Relaxed crystal structures

Cs4CdNi3F12 (R-3m), relaxed in PBE:
{"group": "R-3m", "cell": {"a": 6.312, "c": 30.509}, "sites": [["Cs", "6c", 0, 0, 0.1296], ["Cs", "6c", 0, 0, 0.286], ["Cd", "3a", 0, 0, 0], ["Ni", "3b", 0, 0, 0.5], ["Ni", "6c", 0, 0, 0.4104], ["F", "18h", 0.1401, 0.8599, 0.4561], ["F", "18h", 0.159, 0.841, 0.6249]]}

CsNiCrF6 (F-43m), relaxed in PBE:
{"group": "F-43m", "cell": {"a": 8.146}, "sites": [["Cs", "4c", 0.25, 0.25, 0.25], ["Ni", "4a", 0, 0, 0], ["Cr", "4b", 0.5, 0.5, 0.5], ["F", "24f", 0.2576, 0, 0]]}

CsCrF3 (I4/mcm), relaxed in PBE:
{"group": "I4/mcm", "cell": {"a": 6.75, "c": 8.05}, "sites": [["Cs", "4a", 0, 0, 0.25], ["Cr", "4d", 0, 0.5, 0], ["F", "4b", 0, 0.5, 0.25], ["F", "8h", 0.2043, 0.7043, 0]]}

Cs2NaMn3F12 (C2/m), relaxed in PBE:
{"group": "C2/m", "cell": {"a": 12.068, "b": 9.085, "c": 8.496, "beta": 135.11}, "sites": [["Cs", "4e", 0.25, 0.25, 0], ["Na", "2a", 0, 0, 0], ["Mn", "2b", 0, 0.5, 0], ["Mn", "2c", 0, 0, 0.5], ["Mn", "2d", 0, 0.5, 0.5], ["F", "4g", 0, 0.2972, 0], ["F", "4i", -0.0118, 0, 0.2708], ["F", "4i", 0.2844, 0, 0.2791], ["F", "4h", 0, 0.2045, 0.5], ["F", "4i", 0.7188, 0, 0.2107], ["F", "4i", 0.5005, 0, 0.2828]]}

CsMnCrF6 (F-43m), relaxed in PBE:
{"group": "F-43m", "cell": {"a": 8.296}, "sites": [["Cs", "4c", 0.25, 0.25, 0.25], ["Mn", "4a", 0, 0, 0], ["Cr", "4b", 0.5, 0.5, 0.5], ["F", "24f", 0.2619, 0, 0]]}

Cs2NaMn3F12 (R-3), relaxed in PBE:
{"group": "R-3", "cell": {"a": 7.728, "c": 18.141}, "sites": [["Cs", "6c", 0, 0, 0.3764], ["Na", "3a", 0, 0, 0], ["Mn", "9d", 0.5, 0, 0.5], ["F", "18f", 0.8543, 0.1561, 0.0656], ["F", "18f", 0.147, 0.8925, 0.177]]}

Cs4Ag3SrF12 (Im-3), relaxed in PBE:
{"group": "Im-3", "cell": {"a": 9.267}, "sites": [["Cs", "8c", 0.25, 0.25, 0.25], ["Sr", "2a", 0, 0, 0], ["Ag", "6b", 0, 0.5, 0.5], ["F", "12d", 0.2595, 0, 0], ["F", "12e", 0.2257, 0, 0.5]]}

Cs2MnF6 (Fm-3m), relaxed in PBE:
{"group": "Fm-3m", "cell": {"a": 9.164}, "sites": [["Cs", "8c", 0.25, 0.25, 0.25], ["Mn", "4a", 0, 0, 0], ["F", "24e", 0.2001, 0, 0]]}
